Relaxed crystal structures

SrCaN4 (P4/mmm), relaxed in r2SCAN:
{"group": "P4/mmm", "cell": {"a": 3.73, "c": 6.146}, "sites": [["Sr", "1a", 0, 0, 0], ["Ca", "1d", 0.5, 0.5, 0.5], ["N", "2g", 0, 0, 0.3982], ["N", "2h", 0.5, 0.5, 0.103]]}

Sr2MgSbO6 (Fm-3m), relaxed in r2SCAN:
{"group": "Fm-3m", "cell": {"a": 7.991}, "sites": [["Sr", "8c", 0.25, 0.25, 0.25], ["Sb", "4a", 0, 0, 0], ["Mg", "4b", 0.5, 0.5, 0.5], ["O", "24e", 0.2455, 0, 0]]}

Sr2ZnSbO6 (Fm-3m), relaxed in r2SCAN:
{"group": "Fm-3m", "cell": {"a": 7.979}, "sites": [["Sr", "8c", 0.25, 0.25, 0.25], ["Sb", "4a", 0, 0, 0], ["Zn", "4b", 0.5, 0.5, 0.5], ["O", "24e", 0.2461, 0, 0]]}

Sr2HgSbO6 (Fm-3m), relaxed in r2SCAN:
{"group": "Fm-3m", "cell": {"a": 8.272}, "sites": [["Sr", "8c", 0.25, 0.25, 0.25], ["Sb", "4a", 0, 0, 0], ["Hg", "4b", 0.5, 0.5, 0.5], ["O", "24e", 0.2371, 0, 0]]}

Sr2AlGeO6 (Fm-3m), relaxed in r2SCAN:
{"group": "Fm-3m", "cell": {"a": 7.606}, "sites": [["Sr", "8c", 0.25, 0.25, 0.25], ["Ge", "4a", 0, 0, 0], ["Al", "4b", 0.5, 0.5, 0.5], ["O", "24e", 0.2489, 0, 0]]}

Sr2AlGeO6 (Fm-3m), relaxed in PBEsol:
{"group": "Fm-3m", "cell": {"a": 7.595}, "sites": [["Sr", "8c", 0.25, 0.25, 0.25], ["Ge", "4a", 0, 0, 0], ["Al", "4b", 0.5, 0.5, 0.5], ["O", "24e", 0.2494, 0, 0]]}

Sr2AlSiO6 (Fm-3m), relaxed in r2SCAN:
{"group": "Fm-3m", "cell": {"a": 7.456}, "sites": [["Sr", "8c", 0.25, 0.25, 0.25], ["Si", "4a", 0, 0, 0], ["Al", "4b", 0.5, 0.5, 0.5], ["O", "24e", 0.2419, 0, 0]]}

Na2SrN6 (Immm), relaxed in r2SCAN:
{"group": "Immm", "cell": {"a": 3.933, "b": 10.644, "c": 6.116}, "sites": [["Sr", "2a", 0, 0, 0], ["Na", "4g", 0, 0.3348, 0], ["N", "4i", 0, 0, 0.4034], ["N", "8l", 0, 0.3339, 0.4015]]}

NaSrCl4 (I41/amd), relaxed in r2SCAN:
{"group": "I4_1/amd", "origin": 1, "cell": {"a": 7.232, "c": 12.382}, "sites": [["Sr", "4a", 0, 0, 0], ["Na", "4b", 0, 0, 0.5], ["Cl", "16f", 0.2519, 0.25, 0.125]]}

KSrSi2O6 (Fm-3m), relaxed in r2SCAN:
{"group": "Fm-3m", "cell": {"a": 7.3}, "sites": [["K", "4a", 0, 0, 0], ["Sr", "4b", 0.5, 0.5, 0.5], ["Si", "8c", 0.25, 0.25, 0.25], ["O", "24d", 0, 0.25, 0.25]]}

SrAlO3 (Pm-3m), relaxed in r2SCAN:
{"group": "Pm-3m", "cell": {"a": 3.799}, "sites": [["Sr", "1a", 0, 0, 0], ["Al", "1b", 0.5, 0.5, 0.5], ["O", "3c", 0, 0.5, 0.5]]}

Sr2MgSnO6 (Fm-3m), relaxed in r2SCAN:
{"group": "Fm-3m", "cell": {"a": 8.077}, "sites": [["Sr", "8c", 0.25, 0.25, 0.25], ["Sn", "4a", 0, 0, 0], ["Mg", "4b", 0.5, 0.5, 0.5], ["O", "24e", 0.2503, 0, 0]]}
